Relaxed point defects in Ga3SiCN3 (Pm)

Each is one defect in a periodic cell, named by the atoms that it adds and removes. Nearby atoms may have rearranged, and its site needn't be the most stable one. Unless it was free, the lattice is the bulk crystal's, which may come from another functional.

One Ga vacancy (C12Ga35N36Si12, net moment 3 μB), relaxed in r2SCAN:
95
Lattice="0.0316 -9.4358 -5.4566 0 -18.8715 0 -10.251 0 -5.4562" pbc="T T T"
Si -5.107 -26.732 -8.177
N -8.462 -23.592 -8.184
Si -5.106 -23.59 -8.18
N -8.462 -20.459 -8.194
Si -5.112 -20.45 -8.179
N -8.462 -17.284 -8.194
Si -5.112 -17.294 -8.179
N -8.462 -14.151 -8.184
Si -5.106 -14.153 -8.18
N -8.459 -11.006 -8.174
Si -5.107 -11.011 -8.177
N -8.459 -7.866 -8.174
C -5.7 -25.16 -7.361
C -5.7 -22.02 -7.362
C -5.713 -18.872 -7.364
C -5.7 -15.723 -7.362
C -5.7 -12.583 -7.361
C -5.696 -9.436 -7.361
Ga -7.687 -22.022 -7.271
Ga -7.729 -18.872 -7.316
Ga -7.687 -15.721 -7.271
Ga -7.688 -12.583 -7.273
Ga -7.684 -9.436 -7.27
Ga -7.688 -6.288 -7.273
Ga -5.108 -22.019 -5.453
Ga 0.032 -18.872 -5.452
Ga -10.245 -15.763 -5.463
Ga -5.108 -15.724 -5.453
Ga -10.247 -12.593 -5.455
Ga -5.103 -12.58 -5.455
Ga -5.103 -9.436 -5.453
Ga -10.247 -6.278 -5.455
Ga -5.103 -6.291 -5.455
Ga -10.245 -3.108 -5.463
N -3.154 -25.168 -5.423
N -3.154 -22.021 -5.421
N -8.103 -18.872 -5.449
Ga -5.124 -18.872 -5.447
N -3.162 -18.872 -5.418
N -8.293 -15.72 -5.428
N -3.154 -15.723 -5.421
N -8.294 -12.583 -5.428
N -3.154 -12.575 -5.423
N -8.294 -9.436 -5.422
N -3.148 -9.436 -5.419
N -8.294 -6.289 -5.428
N -8.293 -3.151 -5.428
Ga -2.541 -23.597 -4.505
Ga -2.551 -20.445 -4.501
Ga -7.699 -17.278 -4.494
Ga -2.551 -17.298 -4.501
Ga -7.684 -14.152 -4.505
Ga -2.541 -14.146 -4.505
Ga -7.68 -11.012 -4.515
Ga -2.521 -10.997 -4.502
Ga -7.68 -7.86 -4.515
Ga -2.521 -7.875 -4.502
Ga -7.684 -4.719 -4.505
Ga -7.699 -1.593 -4.494
N -0.568 -23.592 -4.421
N -5.712 -20.453 -4.408
N -0.573 -20.456 -4.431
N -5.712 -17.29 -4.408
N -0.573 -17.287 -4.431
N -5.712 -14.151 -4.413
N -0.568 -14.151 -4.421
N -5.712 -11.008 -4.414
N -5.712 -7.863 -4.414
N -5.712 -4.72 -4.413
N -0.614 -11.127 -4.334
N -0.614 -7.745 -4.334
Si 0.011 -20.477 -2.746
N -3.355 -20.446 -2.72
N -3.355 -17.297 -2.72
Si 0.011 -17.266 -2.746
N -3.352 -14.152 -2.725
Si 0.003 -14.148 -2.732
N -3.362 -11.004 -2.72
Si 0.009 -10.995 -2.718
N -3.362 -7.867 -2.72
Si 0.009 -7.877 -2.718
N -3.352 -4.719 -2.725
Si 0.003 -4.724 -2.732
C -0.647 -18.872 -2.11
C -0.59 -15.72 -1.911
C -0.595 -12.587 -1.9
C -0.594 -9.436 -1.894
C -0.595 -6.284 -1.9
C -0.59 -3.152 -1.911
Ga -2.586 -18.872 -1.798
Ga -2.583 -15.726 -1.814
Ga -2.588 -12.578 -1.815
Ga -2.588 -9.436 -1.81
Ga -2.588 -6.294 -1.815
Ga -2.583 -3.145 -1.814
